Relaxed structures from a DFT study of the N-terminated rock-salt TiN(111) / fcc Cu(111) junction

They can include metastable forms and reference structures, such as a clean host or a free molecule. Learned potentials proposed many of the starting structures, and made any amorphous part.

The stack (Cu65N45Ti36), relaxed in r2SCAN under constraints:
146
Lattice="9.0472 0 0 -4.5236 7.8351 0 0 0 33" pbc="T T F"
N 0 0 6.5
N 3.016 0 6.5
N 6.031 0 6.5
N -1.508 2.612 6.5
N 1.508 2.612 6.5
N 4.524 2.612 6.5
N -3.016 5.223 6.5
N 0 5.223 6.5
N 3.016 5.223 6.5
Ti 1.508 0.871 7.716
Ti 4.524 0.871 7.716
Ti 7.539 0.871 7.716
Ti 0 3.482 7.716
Ti 3.016 3.482 7.716
Ti 6.031 3.482 7.716
Ti -1.508 6.094 7.716
Ti 1.508 6.094 7.716
Ti 4.524 6.094 7.716
N 0 1.741 8.931
N 3.016 1.741 8.931
N 6.031 1.741 8.931
N -1.508 4.353 8.931
N 1.508 4.353 8.931
N 4.524 4.353 8.931
N -3.016 6.964 8.931
N 0 6.964 8.931
N 3.016 6.964 8.931
Ti 0 0 10.147
Ti 3.016 0 10.147
Ti 6.031 0 10.147
Ti -1.508 2.612 10.147
Ti 1.508 2.612 10.147
Ti 4.524 2.612 10.147
Ti -3.016 5.223 10.147
Ti 0 5.223 10.147
Ti 3.016 5.223 10.147
N 1.508 0.871 11.357
N 4.524 0.871 11.357
N 7.539 0.867 11.356
N 0.002 3.481 11.352
N 3.015 3.483 11.357
N 6.029 3.481 11.352
N -1.507 6.097 11.352
N 1.511 6.096 11.356
N 4.52 6.097 11.356
Ti -1.508 4.355 12.549
Ti 0 1.744 12.565
Ti 3.017 1.743 12.577
Ti 6.034 1.747 12.565
Ti 1.503 4.354 12.566
Ti 4.524 4.354 12.564
Ti -3.013 6.961 12.564
Ti -0.002 6.966 12.564
Ti 3.015 6.966 12.57
N 0.007 0.006 13.774
N 3.012 0.008 13.785
N 6.024 0.004 13.774
N -1.508 2.616 13.776
N 1.516 2.613 13.786
N 4.519 2.607 13.786
N -3.013 5.225 13.777
N -0.001 5.222 13.777
N 3.018 5.215 13.776
Ti 1.5 0.865 15.117
Ti 4.534 0.865 15.118
Ti 7.533 0.873 15.112
Ti -0.013 3.48 15.062
Ti 3.017 3.493 15.121
Ti 6.036 3.494 15.057
Ti -1.499 6.085 15.058
Ti 1.51 6.087 15.111
Ti 4.531 6.1 15.11
N 3.016 6.965 15.991
N 3.015 1.741 16.138
N -0.008 1.762 16.052
N 6.027 1.751 16.061
N 1.504 4.345 16.07
N 4.549 4.35 16.062
N -1.509 4.355 16.145
N -0.015 6.949 16.053
N -3.006 6.966 16.07
Cu 2.582 0.374 17.76
Cu 4.37 2.087 17.764
Cu 1.99 2.788 17.752
Cu -0.51 3.381 17.795
Cu 6.136 3.959 17.786
Cu -1.2 5.746 17.794
Cu 0.144 1.041 17.861
Cu 6.738 1.524 17.873
Cu 3.789 4.566 17.858
Cu 1.306 5.119 17.87
Cu -3.609 6.444 17.87
Cu 2.99 6.974 17.896
Cu 0.5 7.48 17.862
Cu 7.853 0.553 19.906
Cu 5.402 1.12 19.892
Cu 2.981 1.75 19.853
Cu 0.565 2.393 19.871
Cu 7.172 2.951 19.88
Cu 4.75 3.523 19.872
Cu 2.32 4.16 19.889
Cu -0.149 4.778 19.882
Cu -2.592 5.356 19.881
Cu 4.037 5.965 19.905
Cu 1.587 6.566 19.905
Cu -0.887 7.169 19.872
Cu -3.295 7.803 19.891
Cu 6.46 0.143 21.974
Cu 4.017 0.744 21.956
Cu 1.589 1.355 21.956
Cu -0.84 1.956 21.965
Cu 5.77 2.548 21.963
Cu 3.334 3.153 21.956
Cu 0.896 3.767 21.962
Cu -1.542 4.361 21.959
Cu 5.07 4.956 21.965
Cu 2.633 5.567 21.973
Cu 0.189 6.174 21.964
Cu -2.247 6.771 21.962
Cu 4.372 7.374 21.974
Cu 2.628 0.339 24.029
Cu 0.192 0.942 24.029
Cu 6.803 1.544 24.029
Cu 4.368 2.147 24.029
Cu 1.932 2.75 24.029
Cu -0.504 3.353 24.029
Cu 6.108 3.955 24.029
Cu 3.672 4.558 24.029
Cu 1.236 5.161 24.029
Cu -1.2 5.763 24.029
Cu -3.636 6.366 24.029
Cu 2.976 6.969 24.029
Cu 0.54 7.571 24.029
Cu 7.847 0.54 26.105
Cu 5.412 1.143 26.105
Cu 2.976 1.745 26.105
Cu 0.54 2.348 26.105
Cu 7.151 2.951 26.105
Cu 4.716 3.553 26.105
Cu 2.28 4.156 26.105
Cu -0.156 4.759 26.105
Cu -2.592 5.362 26.105
Cu 4.02 5.964 26.105
Cu 1.584 6.567 26.105
Cu -0.852 7.17 26.105
Cu -3.288 7.772 26.105

The stack (Cu65N45Ti36), relaxed in r2SCAN under constraints:
146
Lattice="9.0472 0 0 -4.5236 7.8351 0 0 0 33" pbc="T T F"
N 0 0 6.5
N 3.016 0 6.5
N 6.031 0 6.5
N -1.508 2.612 6.5
N 1.508 2.612 6.5
N 4.524 2.612 6.5
N -3.016 5.223 6.5
N 0 5.223 6.5
N 3.016 5.223 6.5
Ti 1.508 0.871 7.716
Ti 4.524 0.871 7.716
Ti 7.539 0.871 7.716
Ti 0 3.482 7.716
Ti 3.016 3.482 7.716
Ti 6.031 3.482 7.716
Ti -1.508 6.094 7.716
Ti 1.508 6.094 7.716
Ti 4.524 6.094 7.716
N 0 1.741 8.931
N 3.016 1.741 8.931
N 6.031 1.741 8.931
N -1.508 4.353 8.931
N 1.508 4.353 8.931
N 4.524 4.353 8.931
N -3.016 6.964 8.931
N 0 6.964 8.931
N 3.016 6.964 8.931
Ti 0 0 10.147
Ti 3.016 0 10.147
Ti 6.031 0 10.147
Ti -1.508 2.612 10.147
Ti 1.508 2.612 10.147
Ti 4.524 2.612 10.147
Ti -3.016 5.223 10.147
Ti 0 5.223 10.147
Ti 3.016 5.223 10.147
N -1.508 6.095 11.349
N 1.507 0.874 11.357
N 4.525 0.873 11.355
N 7.54 0.871 11.356
N 0.001 3.479 11.354
N 3.016 3.482 11.359
N 6.03 3.481 11.356
N 1.511 6.094 11.356
N 4.521 6.095 11.355
Ti 0 1.744 12.568
Ti 3.022 1.743 12.572
Ti 6.03 1.742 12.567
Ti 1.505 4.349 12.571
Ti -1.502 4.359 12.555
Ti 4.52 4.359 12.571
Ti -3.015 6.958 12.556
Ti -0.006 6.969 12.555
Ti 3.016 6.966 12.568
N 3.017 0.006 13.779
N -1.507 2.619 13.771
N 1.517 2.621 13.786
N 4.514 2.615 13.787
N 0.003 5.222 13.779
N 3.019 5.214 13.786
N 6.028 5.223 13.778
N -4.518 7.832 13.77
N 1.501 7.834 13.772
Ti -1.506 6.094 15.043
Ti 1.512 0.863 15.086
Ti 4.536 0.858 15.108
Ti 7.54 0.87 15.121
Ti -0.015 3.48 15.105
Ti 3.016 3.483 15.146
Ti 6.039 3.489 15.079
Ti 1.499 6.094 15.079
Ti 4.528 6.109 15.111
N 0.005 1.741 16.009
N 6.031 1.746 16.016
N 3.011 6.962 16.011
N 3.011 1.732 16.111
N -1.513 4.369 16.094
N 1.5 4.367 16.108
N 4.541 4.353 16.11
N -2.998 6.96 16.079
N -0.015 6.951 16.094
Cu 2.335 0.742 17.813
Cu 4.053 2.436 17.786
Cu 1.643 3.183 17.8
Cu 5.833 4.256 17.79
Cu 3.503 4.894 17.804
Cu 1.028 5.511 17.806
Cu -1.455 6.115 17.792
Cu 4.789 0.009 17.857
Cu -0.094 1.366 17.887
Cu 6.481 1.83 17.884
Cu -0.825 3.743 17.859
Cu -3.821 6.748 17.863
Cu 2.788 7.292 17.887
Cu 0.966 0.295 19.899
Cu 7.586 0.888 19.912
Cu 5.121 1.475 19.894
Cu 2.691 2.108 19.877
Cu 0.281 2.728 19.896
Cu 6.889 3.284 19.894
Cu 4.464 3.874 19.873
Cu 2.043 4.526 19.878
Cu -0.402 5.129 19.884
Cu -2.838 5.684 19.881
Cu 3.788 6.3 19.899
Cu 1.332 6.921 19.896
Cu -1.143 7.519 19.884
Cu 6.188 0.49 21.976
Cu 3.746 1.09 21.965
Cu 1.318 1.694 21.971
Cu -1.112 2.297 21.976
Cu 5.496 2.895 21.968
Cu 3.061 3.503 21.96
Cu 0.629 4.112 21.966
Cu -1.806 4.704 21.966
Cu 4.806 5.301 21.966
Cu 2.367 5.915 21.97
Cu -0.074 6.52 21.966
Cu -2.511 7.112 21.967
Cu 4.103 7.717 21.978
Cu 4.795 0.081 24.034
Cu 2.359 0.684 24.034
Cu -0.076 1.287 24.034
Cu 6.535 1.889 24.034
Cu 4.099 2.492 24.034
Cu 1.663 3.095 24.034
Cu -0.772 3.698 24.034
Cu 5.839 4.3 24.034
Cu 3.403 4.903 24.034
Cu 0.968 5.506 24.034
Cu -1.468 6.108 24.034
Cu 5.143 6.711 24.034
Cu 2.707 7.314 24.034
Cu 0.968 0.282 26.11
Cu 7.579 0.885 26.11
Cu 5.143 1.488 26.11
Cu 2.707 2.09 26.11
Cu 0.272 2.693 26.11
Cu 6.883 3.296 26.11
Cu 4.447 3.898 26.11
Cu 2.011 4.501 26.11
Cu -0.424 5.104 26.11
Cu -2.86 5.707 26.11
Cu 3.751 6.309 26.11
Cu 1.316 6.912 26.11
Cu -1.12 7.515 26.11

The stack (Cu65N45Ti36), relaxed in r2SCAN under constraints:
146
Lattice="9.0472 0 0 -4.5236 7.8351 0 0 0 33" pbc="T T F"
N 0 0 6.5
N 3.016 0 6.5
N 6.031 0 6.5
N -1.508 2.612 6.5
N 1.508 2.612 6.5
N 4.524 2.612 6.5
N -3.016 5.223 6.5
N 0 5.223 6.5
N 3.016 5.223 6.5
Ti 1.508 0.871 7.716
Ti 4.524 0.871 7.716
Ti 7.539 0.871 7.716
Ti 0 3.482 7.716
Ti 3.016 3.482 7.716
Ti 6.031 3.482 7.716
Ti -1.508 6.094 7.716
Ti 1.508 6.094 7.716
Ti 4.524 6.094 7.716
N 0 1.741 8.931
N 3.016 1.741 8.931
N 6.031 1.741 8.931
N -1.508 4.353 8.931
N 1.508 4.353 8.931
N 4.524 4.353 8.931
N -3.016 6.964 8.931
N 0 6.964 8.931
N 3.016 6.964 8.931
Ti 0 0 10.147
Ti 3.016 0 10.147
Ti 6.031 0 10.147
Ti -1.508 2.612 10.147
Ti 1.508 2.612 10.147
Ti 4.524 2.612 10.147
Ti -3.016 5.223 10.147
Ti 0 5.223 10.147
Ti 3.016 5.223 10.147
N 1.509 0.871 11.356
N 4.523 0.87 11.356
N 7.54 0.873 11.357
N -0.002 3.483 11.357
N 3.015 3.479 11.352
N 6.033 3.481 11.356
N -1.508 6.096 11.356
N 1.505 6.097 11.353
N 4.527 6.096 11.352
Ti 0.002 1.746 12.571
Ti 3.02 1.747 12.566
Ti 6.033 1.74 12.57
Ti -1.511 4.354 12.57
Ti 1.511 4.356 12.557
Ti 4.52 4.357 12.556
Ti -3.021 6.967 12.566
Ti 0.001 6.961 12.567
Ti 3.016 6.962 12.558
N 3.015 0.001 13.766
N 6.037 0.004 13.778
N 9.037 0.005 13.78
N -1.507 2.612 13.787
N 1.502 2.615 13.78
N 4.531 2.619 13.779
N 0.003 5.214 13.78
N 3.016 5.225 13.781
N 6.032 5.218 13.778
Ti 1.513 0.868 15.116
Ti 4.52 0.868 15.116
Ti 7.542 0.859 15.105
Ti 0.008 3.492 15.108
Ti 3.01 3.485 15.067
Ti 6.019 3.484 15.099
Ti -1.507 6.098 15.116
Ti 1.514 6.098 15.074
Ti 4.526 6.086 15.071
N 3.019 1.751 16.014
N -3.025 6.963 16.013
N 0.006 6.957 16.009
N -0.01 1.735 16.092
N 6.03 1.755 16.081
N -1.499 4.348 16.082
N 1.524 4.345 16.111
N 4.523 4.368 16.113
N 3.004 6.958 16.11
Cu -1.469 2.622 17.677
Cu 8.242 0.154 17.791
Cu 5.101 3.269 17.796
Cu 2.653 3.831 17.827
Cu 0.332 4.436 17.804
Cu 4.459 5.582 17.833
Cu 2.037 6.279 17.835
Cu 5.8 0.91 17.854
Cu 3.324 1.439 17.885
Cu 0.894 1.94 17.85
Cu -2.071 5.005 17.857
Cu -0.374 6.882 17.887
Cu -2.863 7.362 17.885
Cu 3.048 0.007 19.907
Cu 0.611 0.588 19.896
Cu 7.245 1.222 19.859
Cu 4.77 1.827 19.896
Cu 2.316 2.425 19.898
Cu -0.1 3.032 19.862
Cu 6.529 3.599 19.86
Cu 4.076 4.21 19.888
Cu 1.656 4.853 19.89
Cu -0.757 5.441 19.899
Cu -3.201 5.997 19.901
Cu 3.422 6.63 19.888
Cu 0.986 7.269 19.9
Cu 4.445 0.41 21.974
Cu 2.006 1.012 21.974
Cu -0.425 1.617 21.959
Cu 6.186 2.212 21.959
Cu 3.74 2.816 21.972
Cu 1.304 3.429 21.964
Cu -1.126 4.024 21.959
Cu 5.488 4.614 21.963
Cu 3.055 5.23 21.966
Cu 0.62 5.841 21.973
Cu -1.817 6.433 21.975
Cu 4.8 7.032 21.972
Cu 2.369 7.645 21.963
Cu 8.278 0.212 24.033
Cu 5.842 0.815 24.033
Cu 3.406 1.417 24.033
Cu 0.97 2.02 24.033
Cu -1.465 2.623 24.033
Cu 5.146 3.225 24.033
Cu 2.71 3.828 24.033
Cu 0.274 4.431 24.033
Cu -2.161 5.033 24.033
Cu 4.45 5.636 24.033
Cu 2.014 6.239 24.033
Cu -0.422 6.841 24.033
Cu -2.857 7.444 24.033
Cu 3.058 0.011 26.109
Cu 0.622 0.614 26.109
Cu 7.234 1.216 26.109
Cu 4.798 1.819 26.109
Cu 2.362 2.422 26.109
Cu -0.074 3.024 26.109
Cu 6.538 3.627 26.109
Cu 4.102 4.23 26.109
Cu 1.666 4.833 26.109
Cu -0.77 5.435 26.109
Cu -3.205 6.038 26.109
Cu 3.406 6.641 26.109
Cu 0.97 7.243 26.109

The stack (Cu65N45Ti36), relaxed in r2SCAN under constraints:
146
Lattice="9.0472 0 0 -4.5236 7.8351 0 0 0 33" pbc="T T F"
N 0 0 6.5
N 3.016 0 6.5
N 6.031 0 6.5
N -1.508 2.612 6.5
N 1.508 2.612 6.5
N 4.524 2.612 6.5
N -3.016 5.223 6.5
N 0 5.223 6.5
N 3.016 5.223 6.5
Ti 1.508 0.871 7.716
Ti 4.524 0.871 7.716
Ti 7.539 0.871 7.716
Ti 0 3.482 7.716
Ti 3.016 3.482 7.716
Ti 6.031 3.482 7.716
Ti -1.508 6.094 7.716
Ti 1.508 6.094 7.716
Ti 4.524 6.094 7.716
N 0 1.741 8.931
N 3.016 1.741 8.931
N 6.031 1.741 8.931
N -1.508 4.353 8.931
N 1.508 4.353 8.931
N 4.524 4.353 8.931
N -3.016 6.964 8.931
N 0 6.964 8.931
N 3.016 6.964 8.931
Ti 0 0 10.147
Ti 3.016 0 10.147
Ti 6.031 0 10.147
Ti -1.508 2.612 10.147
Ti 1.508 2.612 10.147
Ti 4.524 2.612 10.147
Ti -3.016 5.223 10.147
Ti 0 5.223 10.147
Ti 3.016 5.223 10.147
N 1.509 0.869 11.357
N 4.522 0.871 11.357
N 7.539 0.867 11.352
N 0.003 3.484 11.352
N 3.015 3.484 11.356
N 6.028 3.484 11.352
N -1.507 6.096 11.356
N 1.51 6.094 11.356
N 4.522 6.094 11.356
Ti -0.003 1.744 12.558
Ti 3.012 1.742 12.572
Ti 6.035 1.745 12.557
Ti 4.525 4.349 12.565
Ti -1.508 4.35 12.555
Ti 1.503 4.355 12.565
Ti -3.014 6.963 12.571
Ti 0.002 6.968 12.57
Ti 3.018 6.969 12.567
N 0.008 0.009 13.78
N 3.015 0.002 13.787
N 6.026 0.004 13.778
N -1.508 2.612 13.78
N 1.509 2.606 13.78
N 4.525 2.602 13.781
N -3.011 5.227 13.778
N -0.009 5.227 13.778
N 3.016 5.223 13.767
Ti 1.496 0.872 15.109
Ti 4.533 0.877 15.104
Ti 7.534 0.873 15.074
Ti 0.001 3.476 15.065
Ti 3.016 3.488 15.116
Ti 6.037 3.488 15.068
Ti -1.502 6.081 15.098
Ti 1.514 6.091 15.115
Ti 4.522 6.093 15.114
N 4.532 4.347 16.015
N 1.498 4.351 16.015
N 3.019 6.973 16.008
N 3.029 1.736 16.097
N 6.043 1.737 16.111
N -0.001 1.76 16.11
N -1.52 4.346 16.115
N -3.015 6.976 16.082
N -0.011 6.956 16.081
Cu 2.971 0.038 17.672
Cu 0.503 0.695 17.805
Cu 7.101 1.245 17.832
Cu 4.777 1.845 17.782
Cu 2.382 2.429 17.846
Cu -0.134 3.008 17.821
Cu 6.494 3.691 17.826
Cu -0.87 5.406 17.794
Cu 4.091 4.296 17.883
Cu 1.604 4.783 17.883
Cu -3.312 6.161 17.855
Cu 3.264 6.692 17.886
Cu 0.823 7.189 17.851
Cu 4.356 0.449 19.86
Cu 1.937 1.023 19.864
Cu -0.519 1.635 19.89
Cu 6.107 2.268 19.886
Cu 3.698 2.857 19.896
Cu 1.252 3.417 19.897
Cu -1.175 4.047 19.887
Cu 5.443 4.686 19.9
Cu 2.984 5.258 19.908
Cu 0.543 5.839 19.897
Cu -1.871 6.477 19.862
Cu 4.704 7.085 19.9
Cu 2.249 7.677 19.9
Cu 2.978 0.039 21.958
Cu 0.546 0.646 21.968
Cu 7.152 1.245 21.972
Cu 4.72 1.841 21.966
Cu 2.288 2.445 21.967
Cu -0.153 3.052 21.971
Cu 6.459 3.656 21.971
Cu 4.026 4.258 21.979
Cu 1.586 4.857 21.978
Cu -0.855 5.465 21.966
Cu -3.284 6.073 21.969
Cu 3.324 6.671 21.979
Cu 0.884 7.269 21.969
Cu 8.194 0.235 24.035
Cu 5.758 0.838 24.035
Cu 3.322 1.441 24.035
Cu 0.886 2.044 24.035
Cu 7.498 2.646 24.035
Cu 5.062 3.249 24.035
Cu 2.626 3.852 24.035
Cu 0.191 4.454 24.035
Cu -2.245 5.057 24.035
Cu 4.366 5.66 24.035
Cu 1.93 6.262 24.035
Cu -0.505 6.865 24.035
Cu -2.941 7.468 24.035
Cu 4.366 0.436 26.111
Cu 1.93 1.039 26.111
Cu -0.505 1.642 26.111
Cu 6.106 2.244 26.111
Cu 3.67 2.847 26.111
Cu 1.234 3.45 26.111
Cu -1.201 4.053 26.111
Cu 5.41 4.655 26.111
Cu 2.974 5.258 26.111
Cu 0.539 5.861 26.111
Cu -1.897 6.463 26.111
Cu 4.714 7.066 26.111
Cu 2.278 7.669 26.111

The stack (Cu64N45Ti36), relaxed in r2SCAN under constraints:
145
Lattice="9.0472 0 0 -4.5236 7.8351 0 0 0 33" pbc="T T F"
N 0 0 6.5
N 3.016 0 6.5
N 6.031 0 6.5
N -1.508 2.612 6.5
N 1.508 2.612 6.5
N 4.524 2.612 6.5
N -3.016 5.223 6.5
N 0 5.223 6.5
N 3.016 5.223 6.5
Ti 1.508 0.871 7.716
Ti 4.524 0.871 7.716
Ti 7.539 0.871 7.716
Ti 0 3.482 7.716
Ti 3.016 3.482 7.716
Ti 6.031 3.482 7.716
Ti -1.508 6.094 7.716
Ti 1.508 6.094 7.716
Ti 4.524 6.094 7.716
N 0 1.741 8.931
N 3.016 1.741 8.931
N 6.031 1.741 8.931
N -1.508 4.353 8.931
N 1.508 4.353 8.931
N 4.524 4.353 8.931
N -3.016 6.964 8.931
N 0 6.964 8.931
N 3.016 6.964 8.931
Ti 0 0 10.147
Ti 3.016 0 10.147
Ti 6.031 0 10.147
Ti -1.508 2.612 10.147
Ti 1.508 2.612 10.147
Ti 4.524 2.612 10.147
Ti -3.016 5.223 10.147
Ti 0 5.223 10.147
Ti 3.016 5.223 10.147
N 1.508 0.872 11.35
N 4.524 0.871 11.358
N 7.539 0.872 11.354
N 0.001 3.483 11.358
N 3.015 3.482 11.355
N 6.031 3.481 11.352
N -1.507 6.094 11.354
N 1.507 6.094 11.354
N 4.522 6.094 11.356
Ti 0.011 1.723 12.567
Ti 2.996 1.741 12.565
Ti 6.038 1.749 12.562
Ti 4.527 4.345 12.559
Ti -1.517 4.355 12.561
Ti 1.519 4.366 12.568
Ti -3.006 6.982 12.56
Ti 0.004 6.952 12.565
Ti 3 6.968 12.562
N 0.005 0.005 13.787
N 3.008 0 13.789
N -1.504 2.611 13.767
N 1.509 2.61 13.787
N 4.518 2.614 13.766
N -3.015 5.226 13.767
N 0.007 5.233 13.781
N 3.005 5.223 13.78
N 1.512 7.826 13.779
Ti 4.525 6.098 15.037
Ti 4.52 0.869 15.065
Ti 7.545 0.887 15.109
Ti -0.001 3.479 15.064
Ti 3.027 3.471 15.112
Ti 6.028 3.484 15.136
Ti -1.529 6.091 15.098
Ti 1.508 6.099 15.141
Ti 1.513 0.864 15.173
N 6.027 1.736 15.998
N -1.505 4.357 16.008
N 4.517 4.362 16.02
N 3.026 1.736 16.069
N 0.005 1.758 16.081
N 1.498 4.351 16.103
N -3.035 6.947 16.11
N -0.005 6.973 16.094
N 3.036 6.963 16.083
Cu 4.451 6.824 17.713
Cu 4.116 0.194 17.792
Cu 0.886 3.238 17.75
Cu 2.631 4.936 17.753
Cu 0.221 5.701 17.754
Cu -2.254 6.351 17.836
Cu 2.1 7.418 17.804
Cu -0.691 1.428 17.864
Cu 5.865 1.986 17.882
Cu 3.27 2.454 17.854
Cu -1.549 3.914 17.872
Cu 5.032 4.355 17.871
Cu 1.261 4.624 19.827
Cu 3.057 6.39 19.825
Cu 0.619 7.05 19.844
Cu 0.263 0.37 19.854
Cu 6.893 0.989 19.878
Cu 4.416 1.603 19.87
Cu 1.93 2.202 19.865
Cu -0.462 2.826 19.867
Cu 6.153 3.416 19.9
Cu 3.683 3.978 19.867
Cu -1.15 5.273 19.864
Cu 5.465 5.819 19.852
Cu -1.835 7.67 19.863
Cu 5.468 0.604 21.941
Cu 3.021 1.212 21.939
Cu 0.581 1.799 21.937
Cu 2.318 3.618 21.943
Cu -0.109 4.224 21.936
Cu -2.535 4.824 21.948
Cu 4.074 5.414 21.933
Cu 1.639 6.025 21.916
Cu -0.791 6.638 21.943
Cu -3.23 7.227 21.933
Cu 3.379 7.819 21.942
Cu 7.202 2.406 21.954
Cu 4.762 3.013 21.952
Cu 4.069 0.192 24.005
Cu 1.633 0.795 24.005
Cu -0.803 1.398 24.005
Cu 5.809 2 24.005
Cu 3.373 2.603 24.005
Cu 0.937 3.206 24.005
Cu -1.499 3.809 24.005
Cu 5.113 4.411 24.005
Cu 2.677 5.014 24.005
Cu 0.241 5.617 24.005
Cu -2.194 6.219 24.005
Cu 4.417 6.822 24.005
Cu 1.981 7.425 24.005
Cu 0.241 0.393 26.081
Cu 6.853 0.996 26.081
Cu 4.417 1.599 26.081
Cu 1.981 2.201 26.081
Cu -0.455 2.804 26.081
Cu 6.157 3.407 26.081
Cu 3.721 4.009 26.081
Cu 1.285 4.612 26.081
Cu -1.151 5.215 26.081
Cu 5.461 5.818 26.081
Cu 3.025 6.42 26.081
Cu 0.589 7.023 26.081
Cu -1.847 7.626 26.081

The stack (Cu64N45Ti36), relaxed in r2SCAN under constraints:
145
Lattice="9.0472 0 0 -4.5236 7.8351 0 0 0 33" pbc="T T F"
N 0 0 6.5
N 3.016 0 6.5
N 6.031 0 6.5
N -1.508 2.612 6.5
N 1.508 2.612 6.5
N 4.524 2.612 6.5
N -3.016 5.223 6.5
N 0 5.223 6.5
N 3.016 5.223 6.5
Ti 1.508 0.871 7.716
Ti 4.524 0.871 7.716
Ti 7.539 0.871 7.716
Ti 0 3.482 7.716
Ti 3.016 3.482 7.716
Ti 6.031 3.482 7.716
Ti -1.508 6.094 7.716
Ti 1.508 6.094 7.716
Ti 4.524 6.094 7.716
N 0 1.741 8.931
N 3.016 1.741 8.931
N 6.031 1.741 8.931
N -1.508 4.353 8.931
N 1.508 4.353 8.931
N 4.524 4.353 8.931
N -3.016 6.964 8.931
N 0 6.964 8.931
N 3.016 6.964 8.931
Ti 0 0 10.147
Ti 3.016 0 10.147
Ti 6.031 0 10.147
Ti -1.508 2.612 10.147
Ti 1.508 2.612 10.147
Ti 4.524 2.612 10.147
Ti -3.016 5.223 10.147
Ti 0 5.223 10.147
Ti 3.016 5.223 10.147
N 4.523 6.094 11.349
N 1.508 0.871 11.354
N 4.524 0.871 11.351
N 7.54 0.872 11.358
N 0 3.482 11.354
N 3.015 3.483 11.358
N 6.031 3.482 11.354
N -1.507 6.093 11.357
N 1.508 6.095 11.354
Ti 3.019 1.733 12.56
Ti 6.021 1.744 12.561
Ti 0.011 1.754 12.566
Ti -1.503 4.338 12.564
Ti 1.491 4.357 12.566
Ti 4.534 4.373 12.564
Ti 3.027 6.948 12.564
Ti -3.036 6.964 12.562
Ti 0.006 6.973 12.559
N 3.012 0 13.766
N -1.5 2.622 13.78
N 1.496 2.614 13.781
N 4.524 2.618 13.766
N 0.005 5.214 13.78
N 3.018 5.228 13.787
N 6.025 5.226 13.788
N -4.52 7.83 13.788
N 1.511 7.832 13.765
Ti -1.509 6.095 15.047
Ti 1.52 0.856 15.103
Ti 4.525 0.87 15.129
Ti 7.541 0.87 15.058
Ti -0.001 3.482 15.149
Ti 3.019 3.483 15.055
Ti 6.015 3.481 15.106
Ti 1.514 6.111 15.108
Ti 4.526 6.098 15.176
N 3.011 1.745 16.003
N 6.038 1.742 15.998
N -0.003 6.958 16.006
N -0.007 1.735 16.099
N 1.519 4.348 16.103
N 4.507 4.346 16.087
N -1.513 4.37 16.096
N -2.996 6.957 16.096
N 3.016 6.98 16.077
Cu 2.808 4.32 17.743
Cu -2.081 5.568 17.737
Cu 1.69 0 17.845
Cu 8.347 0.752 17.772
Cu 1.004 2.468 17.764
Cu -1.42 3.237 17.792
Cu 0.457 4.939 17.772
Cu 5.911 1.407 17.869
Cu 3.429 1.859 17.863
Cu 5.149 3.836 17.856
Cu 2.257 6.767 17.853
Cu -0.248 7.325 17.864
Cu 2.43 2.949 19.844
Cu -0.686 5.923 19.843
Cu 3.142 0.494 19.875
Cu 0.724 1.118 19.858
Cu 7.338 1.75 19.856
Cu 4.86 2.35 19.878
Cu 0.015 3.542 19.856
Cu 6.599 4.147 19.861
Cu 4.154 4.77 19.866
Cu 1.765 5.367 19.856
Cu -3.121 6.517 19.867
Cu 3.529 7.181 19.875
Cu 1.085 7.768 19.876
Cu 1.747 0.127 21.949
Cu 8.361 0.74 21.948
Cu 5.926 1.34 21.948
Cu 3.483 1.935 21.945
Cu 1.053 2.541 21.937
Cu -1.381 3.146 21.939
Cu 5.227 3.749 21.95
Cu 2.79 4.344 21.945
Cu 0.36 4.951 21.936
Cu -2.072 5.552 21.946
Cu 4.534 6.156 21.943
Cu -0.334 7.357 21.945
Cu 2.102 6.758 21.952
Cu 6.965 0.327 24.009
Cu 4.529 0.929 24.009
Cu 2.093 1.532 24.009
Cu -0.343 2.135 24.009
Cu 6.269 2.738 24.009
Cu 3.833 3.34 24.009
Cu 1.397 3.943 24.009
Cu -1.039 4.546 24.009
Cu 5.573 5.148 24.009
Cu 3.137 5.751 24.009
Cu 0.701 6.354 24.009
Cu -1.734 6.956 24.009
Cu -4.17 7.559 24.009
Cu 3.137 0.528 26.084
Cu 0.701 1.13 26.084
Cu 7.313 1.733 26.084
Cu 4.877 2.336 26.084
Cu 2.441 2.938 26.084
Cu 0.005 3.541 26.084
Cu 6.617 4.144 26.084
Cu 4.181 4.747 26.084
Cu 1.745 5.349 26.084
Cu -0.691 5.952 26.084
Cu -3.126 6.555 26.084
Cu 3.485 7.157 26.084
Cu 1.049 7.76 26.084
